Relaxed point defects in SiO2 (C2/c)

Each is one defect in a periodic cell, named by the atoms that it adds and removes. Nearby atoms may have rearranged, and its site needn't be the most stable one. Unless it was free, the lattice is the bulk crystal's, which may come from another functional.

One interstitial Se atom (O64SeSi32, charge -2), loosely relaxed in r2SCAN:
97
Lattice="7.0933 6.1981 -6.2056 7.0933 -6.1981 -6.2056 -7.2033 6.1981 -6.2057" pbc="T T T"
Si 4.147 8.048 -16.032
O 4.909 4.642 -15.836
O 7.161 5.802 -15.286
Si 6.301 4.452 -15.037
O 2.696 4.474 -14.442
O 11.583 1.697 -14.035
O 4.341 1.55 -13.91
O 6.01 4.303 -13.454
O 6.749 1.511 -12.816
Si 2.405 4.469 -12.843
O 3.327 7.089 -12.79
Si 12.354 1.15 -12.718
Si 1.692 7.27 -12.679
Si 5.204 1.041 -12.645
O 1.363 5.659 -12.498
O 1.653 3.131 -12.398
O 8.814 3.1 -12.386
O 9.14 0.504 -12.328
O 5.62 6.593 -12.218
O 3.817 4.544 -12.051
Si 5.377 4.996 -12.129
Si 4.605 7.894 -12.056
O 1.967 0.59 -11.96
Si 8.119 1.725 -11.979
Si 0.941 1.802 -11.878
O 0.137 10.911 -11.947
O 11.763 1.831 -11.394
O 1.067 7.964 -11.351
O 4.623 1.693 -11.294
O -0.959 4.578 -10.859
O 6.105 4.456 -10.803
O 2.282 -1.457 -10.637
O 4.24 8.033 -10.465
O 7.791 1.678 -10.408
O 0.508 1.948 -10.317
O 8.483 4.437 -9.889
Si 0.728 7.984 -9.778
O 4.831 -1.587 -9.67
Si 4.292 1.751 -9.717
O 1.433 4.658 -9.689
Si 10.569 -1.092 -9.554
Si -0.126 5.081 -9.573
Si 3.282 -1.08 -9.484
O 10.443 0.521 -9.543
Si 7.007 4.986 -9.544
O 3.562 3.133 -9.366
O -0.216 6.697 -9.44
O 3.327 0.536 -9.279
O -0.04 9.323 -9.337
O 7.193 -0.552 -9.195
O -3.5 5.718 -9.249
O 3.748 5.77 -9.227
Si 7.187 1.062 -9.056
Si 3.657 7.388 -9.121
Si -0.056 1.218 -8.997
Si -3.59 7.31 -9.024
Si 6.215 -1.801 -8.857
O -1.619 1.641 -8.891
O 5.669 1.588 -8.885
Si 2.833 4.476 -8.904
O 2.105 7.82 -8.94
O -0.723 4.376 -8.256
O 6.314 4.324 -8.235
O 2.764 -1.776 -8.128
O 8.053 1.517 -7.787
O 0.816 1.706 -7.721
O 5.941 -1.812 -7.263
O 2.579 4.405 -7.311
Se -4.067 3.505 -6.765
Si -0.96 4.354 -6.655
O 6.827 -4.667 -6.588
Si 2.448 -1.725 -6.556
Si 6.043 4.46 -6.649
O 3.172 1.592 -6.522
Si 1.609 1.171 -6.417
O 5.057 5.743 -6.421
O 1.49 -0.441 -6.291
O -1.92 5.624 -6.305
O -1.395 2.888 -6.172
O 5.281 3.128 -6.162
O 5.501 0.503 -6.043
Si 1.963 5.086 -5.99
Si -5.38 5.165 -6.016
Si 5.386 -1.111 -5.922
O 0.42 4.666 -5.875
O 3.833 -1.514 -5.76
Si 4.555 1.781 -5.704
O 1.036 1.852 -5.087
O 2.727 4.557 -4.674
O 4.289 1.826 -4.113
Si 0.698 1.741 -3.512
O 3.486 -3.002 -3.359
O -0.197 0.416 -3.268
O -0.141 3.041 -3.076
O 2.103 1.691 -2.713
Si 2.66 -1.71 -2.6
O 1.676 -0.794 -1.518

One interstitial Se atom (O64SeSi32), loosely relaxed in r2SCAN:
97
Lattice="7.0933 6.1981 -6.2056 7.0933 -6.1981 -6.2056 -7.2033 6.1981 -6.2057" pbc="T T T"
O 4.935 4.735 -15.953
Si 4.224 7.941 -15.918
O 7.314 5.797 -15.687
Si 6.379 4.537 -15.259
O 2.642 4.194 -14.744
O 4.243 1.692 -13.904
O 11.473 1.771 -13.872
O 6.307 4.582 -13.656
Si 2.465 4.343 -13.165
O 1.592 5.657 -12.853
Si 12.341 1.144 -12.658
O 6.57 1.707 -12.709
Si 1.628 7.273 -12.726
O 3.15 7.817 -12.74
Si 5.025 1.251 -12.56
O 4.03 4.51 -12.646
O 1.779 3.061 -12.524
O 8.901 0.526 -12.407
O 8.789 3.132 -12.371
Si 5.584 5.13 -12.322
O 5.546 6.764 -12.349
O 0.293 10.73 -12.25
O 1.88 0.45 -12.247
Si 0.983 1.773 -11.997
Si 8.002 1.808 -11.963
Si 4.518 7.957 -11.881
O 0.949 7.768 -11.36
O 11.7 1.707 -11.3
O 4.392 1.977 -11.256
O 6.47 4.498 -11.108
O -1.097 4.579 -10.752
Se 3.618 5.216 -10.741
O 7.79 1.771 -10.363
O 0.704 1.956 -10.42
O 4.258 7.99 -10.267
Si 0.623 7.947 -9.798
Si 10.573 -1.102 -9.655
Si 4.17 1.747 -9.663
Si 7.04 5.017 -9.678
O 4.895 -1.625 -9.569
O 8.6 4.626 -9.627
Si 3.342 -1.178 -9.542
O 3.252 0.431 -9.463
O 1.166 4.529 -9.493
O -0.117 9.34 -9.547
Si -0.337 5.088 -9.422
O 10.457 0.488 -9.328
O -3.57 3.121 -9.32
O -0.32 6.712 -9.333
O 7.023 -3.142 -9.242
O -3.379 5.774 -9.224
O 7.244 -0.508 -9.14
Si 0.097 1.188 -9.142
Si -3.56 7.382 -9.06
Si 7.152 1.108 -9.043
O 3.401 2.96 -8.96
O 5.592 1.519 -8.934
O -1.46 1.577 -8.941
Si 3.519 7.468 -8.926
O 1.989 7.943 -8.93
Si 6.301 -1.783 -8.789
O 3.462 5.811 -8.754
Si 2.581 4.33 -8.745
O 6.282 4.33 -8.421
O 2.652 -1.788 -8.223
O -1.024 4.505 -8.088
O 0.882 1.621 -7.807
O 7.975 1.66 -7.764
O -4.503 4.43 -7.267
O 6.063 -1.805 -7.187
O 2.214 4.263 -7.182
Si 6.078 4.409 -6.809
O 6.789 -4.589 -6.586
Si 2.419 -1.721 -6.626
O 3.191 1.569 -6.514
Si -1.24 4.545 -6.488
O 5.192 5.726 -6.468
Si 1.63 1.187 -6.448
O 1.518 -0.421 -6.266
O 5.314 3.109 -6.271
O -2.166 5.841 -6.136
O 5.501 0.49 -6.011
O -1.905 3.171 -6.033
Si -5.265 5.029 -5.984
Si 5.375 -1.123 -5.897
Si 1.699 5.125 -5.95
O 3.826 -1.568 -5.848
Si 4.577 1.795 -5.73
O 0.15 4.755 -5.687
O 0.967 1.916 -5.168
O 2.687 4.702 -4.769
O -4.53 4.483 -4.649
O 4.297 1.919 -4.136
Si 0.68 1.751 -3.583
O -0.239 0.43 -3.341
O 2.062 1.507 -2.782
Si 2.916 -1.725 -2.657

One interstitial Se atom (O64SeSi32, charge +2), loosely relaxed in r2SCAN:
97
Lattice="7.0933 6.1981 -6.2056 7.0933 -6.1981 -6.2056 -7.2033 6.1981 -6.2057" pbc="T T T"
Si 4.09 7.944 -15.906
O 4.951 4.659 -15.82
O 7.281 5.747 -15.389
O 3.386 9.26 -15.279
Si 6.353 4.428 -15.066
O 2.691 4.283 -14.539
O 11.48 1.748 -14
O 4.338 1.55 -13.904
O 6.152 4.288 -13.468
O 6.862 1.514 -12.936
Si 2.465 4.388 -12.938
Si 5.341 1.081 -12.758
O 3.263 7.819 -12.824
Si 1.705 7.343 -12.744
Si 12.158 1.264 -12.615
O 1.621 5.735 -12.622
O 9.182 0.469 -12.359
O 1.634 3.117 -12.427
O 8.875 3.097 -12.265
O 5.512 6.529 -12.27
O 3.884 4.447 -12.167
Si 5.428 4.92 -12.172
O 1.629 0.508 -12.134
Si 4.686 7.889 -12.052
Si 8.184 1.689 -11.994
O -0.039 10.793 -12.002
Si 0.796 1.888 -11.867
O 1.027 8.049 -11.462
O 4.763 1.483 -11.325
O 11.504 1.94 -11.296
O -0.829 4.571 -11.051
O 6.172 4.425 -10.822
O 2.222 -1.617 -10.586
O 7.747 1.653 -10.453
O 4.405 8.155 -10.473
O 0.591 1.964 -10.266
O 1.606 4.73 -9.91
Si 0.742 7.975 -9.87
Si 4.322 1.75 -9.782
Si 0.04 5.064 -9.788
O 4.703 -1.492 -9.74
Si 10.584 -1.176 -9.589
O 3.672 3.183 -9.573
Si 6.824 5.002 -9.464
O -0.159 6.655 -9.539
O 10.375 0.432 -9.443
O 3.197 0.619 -9.389
O 3.889 5.844 -9.388
O -0.031 9.296 -9.398
Si 3.143 -0.977 -9.332
O 8.361 4.477 -9.35
O 7.156 -0.547 -9.217
Si 3.718 7.445 -9.178
Si 7.175 1.076 -9.073
Si 2.977 4.537 -9.08
O 2.156 7.851 -9.097
Si -0.026 1.162 -9.008
O -3.603 5.679 -8.977
Si -3.676 7.306 -8.965
Si 6.163 -1.766 -8.882
O -1.602 1.489 -8.938
O 5.637 1.554 -8.87
O -0.514 4.21 -8.528
O 6.052 4.403 -8.186
O 2.71 -1.655 -7.99
O 8.085 1.608 -7.853
O 0.735 1.623 -7.656
O 2.74 4.461 -7.479
O 5.696 -1.731 -7.36
Si -0.642 4.137 -6.958
O -4.732 4.439 -6.969
Si 5.762 4.491 -6.609
O -1.659 5.52 -6.618
O 6.616 -4.484 -6.46
O 3.077 1.516 -6.514
O -1.441 2.854 -6.46
Si 2.42 -1.689 -6.393
Si 1.522 1.133 -6.329
O 4.937 5.844 -6.27
O 1.401 -0.472 -6.079
O 5.061 3.162 -6.104
O 0.605 4.484 -6.052
Si 2.128 5.049 -6.109
O 5.472 0.551 -6.036
Si 5.341 -1.058 -5.942
Si 4.442 1.756 -5.684
Si -5.67 5.142 -5.749
O 3.806 -1.453 -5.596
Se -3.08 4.8 -5.618
O 0.936 1.863 -5.027
O 2.827 4.513 -4.766
O 4.153 1.728 -4.094
Si 0.61 1.741 -3.456
O -0.29 0.42 -3.187
O -0.238 3.055 -3.062
O 1.985 1.575 -2.605
Si 2.704 -1.817 -2.467

One interstitial Se atom (O64SeSi32, charge +4), loosely relaxed in r2SCAN:
97
Lattice="7.0933 6.1981 -6.2056 7.0933 -6.1981 -6.2056 -7.2033 6.1981 -6.2057" pbc="T T T"
Si 4.141 7.88 -15.912
O 4.789 4.658 -15.809
O 6.781 2.988 -15.396
O 7.205 5.601 -15.367
Si 6.083 4.53 -14.907
O 2.628 4.347 -14.398
O 4.431 1.668 -14.062
O 11.349 1.61 -13.899
O 5.912 4.421 -13.335
O 6.853 1.543 -13.103
Si 1.63 7.382 -12.868
Si 2.355 4.482 -12.817
O 3.115 7.932 -12.787
Si 5.144 1.118 -12.743
Si 12.27 1.141 -12.646
O 8.872 3.089 -12.602
O 1.463 5.832 -12.573
O 1.8 0.619 -12.374
O 9.081 0.435 -12.336
O 1.575 3.208 -12.288
Si 8.259 1.764 -11.997
Si 0.808 1.867 -11.964
O 3.712 4.646 -11.969
Si 5.256 5.075 -11.986
O 5.341 6.692 -12.029
O 0.459 10.674 -11.897
Si 4.432 8.002 -11.844
O 0.886 8.098 -11.461
O 4.75 1.871 -11.41
O 11.613 1.688 -11.295
O -1.012 4.457 -10.896
O 6.083 4.514 -10.726
O 7.693 1.867 -10.531
Se 1.213 9.442 -10.542
O 0.522 1.726 -10.393
O 3.809 8.153 -10.325
O 8.593 4.659 -9.878
Si 4.307 1.836 -9.831
O 5.076 -1.497 -9.716
Si 3.562 -1.041 -9.635
O 3.34 0.544 -9.606
O 1.281 4.58 -9.601
Si 7.062 5.095 -9.582
Si 10.411 -1.14 -9.508
Si -0.298 4.862 -9.525
O 10.297 0.476 -9.366
O 3.519 3.152 -9.427
O 7.384 -0.409 -9.259
O -3.619 3.089 -9.34
O -3.355 5.749 -9.335
O 3.548 5.771 -9.208
O -0.5 6.484 -9.242
Si -3.521 7.357 -9.163
Si 7.18 1.187 -9.148
Si -0.019 1.068 -9.04
O 5.639 1.613 -8.952
Si 3.419 7.345 -8.975
Si 6.477 -1.718 -8.916
O -1.597 1.376 -8.866
Si 2.71 4.411 -8.876
O 1.782 7.793 -8.804
O 2.757 -1.817 -8.462
Si 0.187 7.705 -8.533
O -0.933 4.123 -8.242
O 6.663 4.426 -8.154
O 8.017 1.776 -7.889
O 0.842 1.615 -7.8
O -4.678 4.532 -7.459
O 6.211 -1.758 -7.333
O 2.551 4.327 -7.269
Si 2.543 -1.747 -6.819
O 3.271 1.552 -6.676
Si -1.106 4.359 -6.655
Si 6.122 4.402 -6.667
O 6.669 -4.483 -6.624
O 1.601 -0.494 -6.475
Si 1.709 1.128 -6.524
O -1.994 5.726 -6.418
O 5.299 5.713 -6.299
O 5.46 3.055 -6.207
Si -5.136 5.261 -6.154
O 3.942 -1.631 -6.055
Si 5.492 -1.162 -6.028
O 5.591 0.455 -6.049
O -1.853 3.123 -5.991
Si 1.867 4.994 -5.978
O 0.299 4.645 -5.933
Si 4.622 1.729 -5.809
O 1.109 1.771 -5.184
O -4.298 4.67 -4.863
O 2.611 4.523 -4.641
O 4.301 1.891 -4.238
Si 0.779 1.76 -3.604
O -0.194 0.5 -3.26
O 0.06 3.129 -3.202
Si 2.878 -1.714 -2.85
O 2.14 1.551 -2.746

One interstitial Se atom (O64SeSi32, charge -1, atomic moments summing to 0.8 μB), relaxed in r2SCAN:
97
Lattice="7.0933 6.1981 -6.2056 7.0933 -6.1981 -6.2056 -7.2033 6.1981 -6.2057" pbc="T T T"
Si 4.213 7.942 -15.919
O 4.916 4.688 -15.82
O 7.264 5.826 -15.827
Si 6.416 4.557 -15.246
O 2.536 4.24 -14.689
O 4.249 1.583 -13.918
O 11.513 1.797 -13.891
O 6.564 4.705 -13.649
O 4.264 4.323 -13.037
Si 2.533 4.412 -13.039
O 1.503 5.719 -13.006
Si 1.594 7.3 -12.76
O 6.566 1.711 -12.717
O 3.119 7.851 -12.741
Si 5.027 1.229 -12.555
Si 12.334 1.162 -12.647
O 1.769 3.053 -12.592
O 8.882 0.488 -12.405
O 8.8 3.11 -12.37
Si 5.576 5.102 -12.402
O 5.506 6.74 -12.383
O 0.318 10.7 -12.282
O 1.863 0.457 -12.219
Si 0.995 1.809 -11.992
Si 8.005 1.783 -11.976
Si 4.496 7.922 -11.886
O 0.924 7.774 -11.373
O 11.658 1.729 -11.305
O 4.381 1.967 -11.268
O 6.363 4.526 -11.081
Se 3.376 5.098 -10.968
O -1.074 4.599 -10.73
O 7.787 1.771 -10.379
O 0.747 2.009 -10.403
O 4.257 7.885 -10.279
Si 0.647 7.957 -9.802
Si 4.161 1.772 -9.67
Si 6.988 5.032 -9.678
Si 10.548 -1.129 -9.576
O 8.54 4.594 -9.599
O 4.869 -1.661 -9.505
Si 3.332 -1.172 -9.524
O 3.269 0.438 -9.462
O -0.078 9.36 -9.544
O 1.182 4.603 -9.419
Si -0.327 5.121 -9.39
O 7.024 -3.127 -9.254
O 10.475 0.484 -9.311
O -3.606 3.109 -9.312
O -3.424 5.752 -9.311
O -0.331 6.746 -9.326
O 7.19 -0.473 -9.167
Si 0.099 1.192 -9.175
Si -3.572 7.356 -9.081
Si 7.14 1.14 -9.05
O -1.45 1.621 -8.969
O 3.406 2.979 -8.962
O 2.022 7.924 -8.955
O 5.587 1.567 -8.943
Si 3.546 7.385 -8.909
Si 6.311 -1.776 -8.772
Si 2.647 4.395 -8.727
O 3.491 5.813 -8.528
O 6.23 4.378 -8.406
O 2.587 -1.73 -8.209
O -1.039 4.533 -8.066
O 0.875 1.51 -7.803
O 7.947 1.747 -7.784
O -4.473 4.488 -7.272
O 6.111 -1.795 -7.169
O 2.208 4.186 -7.164
Si 6.076 4.424 -6.792
Si 2.427 -1.732 -6.603
O 6.78 -4.571 -6.539
O 3.195 1.579 -6.534
Si -1.228 4.52 -6.458
Si 1.642 1.17 -6.432
O 5.225 5.741 -6.386
O 5.321 3.115 -6.256
O 1.595 -0.423 -6.132
O -2.13 5.823 -6.071
O 5.486 0.484 -6.01
O -1.907 3.143 -6.017
Si -5.258 5.041 -5.979
O 3.867 -1.629 -5.877
Si 5.4 -1.131 -5.887
Si 1.726 5.077 -5.939
Si 4.574 1.799 -5.736
O 0.17 4.708 -5.668
O 0.974 1.932 -5.174
O 2.728 4.705 -4.75
O -4.522 4.489 -4.645
O 4.282 1.916 -4.144
Si 0.68 1.766 -3.587
O -0.239 0.448 -3.35
O 2.057 1.495 -2.79
Si 2.881 -1.731 -2.67

One interstitial Se atom (O64SeSi32, charge +1, atomic moments summing to 0.7 μB), loosely relaxed in r2SCAN:
97
Lattice="7.0933 6.1981 -6.2056 7.0933 -6.1981 -6.2056 -7.2033 6.1981 -6.2057" pbc="T T T"
O 4.971 4.757 -15.99
Si 4.241 7.961 -15.93
O 7.344 5.83 -15.744
Si 6.429 4.554 -15.34
O 2.713 4.205 -14.744
O 4.232 1.706 -13.9
O 11.478 1.721 -13.887
O 6.388 4.577 -13.724
Si 2.529 4.302 -13.179
O 1.712 5.63 -12.754
O 3.18 7.802 -12.759
Si 12.356 1.127 -12.658
O 6.554 1.713 -12.7
Si 1.659 7.263 -12.728
Si 5.006 1.261 -12.552
O 1.826 3.034 -12.552
O 4.108 4.505 -12.617
O 8.891 0.533 -12.399
O 8.752 3.149 -12.354
Si 5.676 5.159 -12.433
O 5.56 6.771 -12.37
O 1.892 0.438 -12.248
O 0.29 10.724 -12.248
Si 1.001 1.765 -12.012
Si 7.984 1.811 -11.952
Si 4.534 7.968 -11.894
O 11.71 1.707 -11.312
O 1.006 7.722 -11.341
O 4.38 1.989 -11.242
O 6.33 4.544 -11.077
Se 3.591 5.149 -10.77
O -1.119 4.569 -10.732
O 7.768 1.764 -10.352
O 0.733 1.995 -10.437
O 4.214 7.915 -10.291
Si 0.626 7.933 -9.797
Si 10.613 -1.078 -9.665
Si 4.161 1.748 -9.651
O 8.585 4.623 -9.665
Si 7.032 5.035 -9.673
O -0.081 9.35 -9.609
O 4.876 -1.626 -9.545
Si 3.325 -1.171 -9.532
O 1.158 4.565 -9.487
O 3.235 0.443 -9.445
Si -0.369 5.101 -9.409
O 10.485 0.503 -9.32
O -3.571 3.133 -9.341
O -0.352 6.724 -9.338
O 7.012 -3.138 -9.242
Si 0.118 1.216 -9.169
O -3.393 5.782 -9.222
O 7.232 -0.516 -9.106
Si -3.567 7.391 -9.059
Si 7.136 1.099 -9.031
O -1.439 1.602 -8.957
O 3.405 3.014 -8.989
O 5.579 1.527 -8.912
Si 3.507 7.441 -8.922
O 1.976 7.897 -8.897
Si 6.284 -1.791 -8.768
O 3.433 5.739 -8.843
Si 2.501 4.296 -8.655
O 6.278 4.333 -8.426
O 2.619 -1.785 -8.219
O -1.01 4.514 -8.056
O 0.899 1.631 -7.823
O 7.983 1.617 -7.751
O -4.526 4.414 -7.285
O 6.055 -1.824 -7.164
O 2.161 4.241 -7.115
Si 6.079 4.398 -6.809
O 6.802 -4.603 -6.592
Si 2.396 -1.714 -6.621
Si 1.629 1.195 -6.45
O 3.194 1.558 -6.526
Si -1.255 4.57 -6.459
O 5.184 5.711 -6.476
O 1.481 -0.415 -6.257
O 5.316 3.095 -6.28
O -2.198 5.852 -6.128
O 5.502 0.48 -5.995
O -1.903 3.188 -5.998
Si -5.264 5.019 -5.989
Si 5.358 -1.132 -5.884
Si 1.665 5.145 -5.892
O 3.803 -1.56 -5.847
Si 4.577 1.786 -5.728
O 0.117 4.792 -5.63
O 0.966 1.932 -5.175
O -4.526 4.482 -4.651
O 2.681 4.719 -4.746
O 4.287 1.927 -4.137
Si 0.68 1.766 -3.588
O -0.243 0.444 -3.351
O 2.056 1.52 -2.781
Si 2.901 -1.722 -2.675

One interstitial Se atom (O64SeSi32, charge +3, atomic moments summing to 0.8 μB), loosely relaxed in r2SCAN:
97
Lattice="7.0933 6.1981 -6.2056 7.0933 -6.1981 -6.2056 -7.2033 6.1981 -6.2057" pbc="T T T"
Si 4.167 7.876 -15.904
O 4.816 4.682 -15.829
O 7.207 5.589 -15.341
O 6.677 2.966 -15.229
Si 6.106 4.479 -14.907
O 2.678 4.323 -14.401
O 4.398 1.643 -14.039
O 11.332 1.592 -13.865
O 5.866 4.49 -13.332
O 6.843 1.501 -13.069
Si 1.568 7.323 -12.859
Si 2.365 4.453 -12.828
Si 5.143 1.117 -12.729
O 3.061 7.889 -12.722
Si 12.279 1.115 -12.643
O 8.838 3.102 -12.595
O 1.424 5.762 -12.63
O 1.815 0.646 -12.485
O 9.088 0.435 -12.32
O 1.567 3.195 -12.292
Si 0.809 1.843 -12.001
Si 8.238 1.758 -12.015
Si 5.235 5.101 -11.981
O 5.319 6.717 -11.992
O 0.515 10.671 -12.01
O 3.692 4.65 -11.938
Si 4.399 8.014 -11.801
O 0.691 7.944 -11.537
O 4.723 1.863 -11.393
O 11.664 1.67 -11.279
O 2.809 -1.342 -11.044
O -1.013 4.472 -10.879
Se 1.323 9.325 -10.786
O 6.092 4.521 -10.747
O 7.702 1.856 -10.537
O 0.518 1.652 -10.438
O 3.843 8.169 -10.264
O 8.607 4.642 -9.861
Si 4.32 1.862 -9.802
O 5.055 -1.456 -9.699
Si 3.537 -0.987 -9.604
O 1.265 4.525 -9.582
Si 7.074 5.098 -9.606
Si 10.448 -1.141 -9.508
O 3.35 0.601 -9.486
Si -0.302 4.874 -9.503
O 10.319 0.475 -9.358
O -3.596 3.09 -9.356
O 3.559 3.193 -9.401
O -3.356 5.763 -9.383
O 7.373 -0.422 -9.246
Si 7.193 1.179 -9.159
O 3.512 5.785 -9.196
O -0.475 6.486 -9.213
Si -3.504 7.37 -9.178
Si -0.006 1.032 -9.053
O 5.667 1.639 -8.95
Si 6.448 -1.719 -8.908
O -1.572 1.404 -8.851
Si 2.7 4.419 -8.858
Si 3.383 7.357 -8.938
O 1.772 7.781 -8.768
Si 0.17 7.756 -8.532
O 2.766 -1.793 -8.433
O -0.961 4.141 -8.228
O 6.641 4.438 -8.194
O 8.058 1.759 -7.928
O 0.881 1.615 -7.842
O -4.574 4.542 -7.453
O 6.187 -1.794 -7.324
O 2.537 4.33 -7.252
Si 2.536 -1.746 -6.806
O 6.67 -4.505 -6.665
O 3.276 1.609 -6.66
Si 6.173 4.399 -6.682
Si -1.127 4.366 -6.638
Si 1.723 1.155 -6.542
O 1.637 -0.465 -6.435
O -2.009 5.727 -6.388
O 5.315 5.69 -6.301
O 5.502 3.045 -6.243
Si -5.094 5.292 -6.174
O 5.547 0.426 -6.089
O 3.931 -1.687 -6.019
Si 5.471 -1.188 -6.019
O -1.892 3.131 -5.989
Si 1.856 4.999 -5.96
O 0.286 4.647 -5.923
Si 4.646 1.742 -5.815
O 1.082 1.823 -5.229
O 2.599 4.531 -4.622
O 4.355 1.902 -4.238
Si 0.78 1.785 -3.644
O -0.162 0.505 -3.301
O 0.033 3.133 -3.218
Si 2.906 -1.713 -2.854
O 2.157 1.592 -2.813
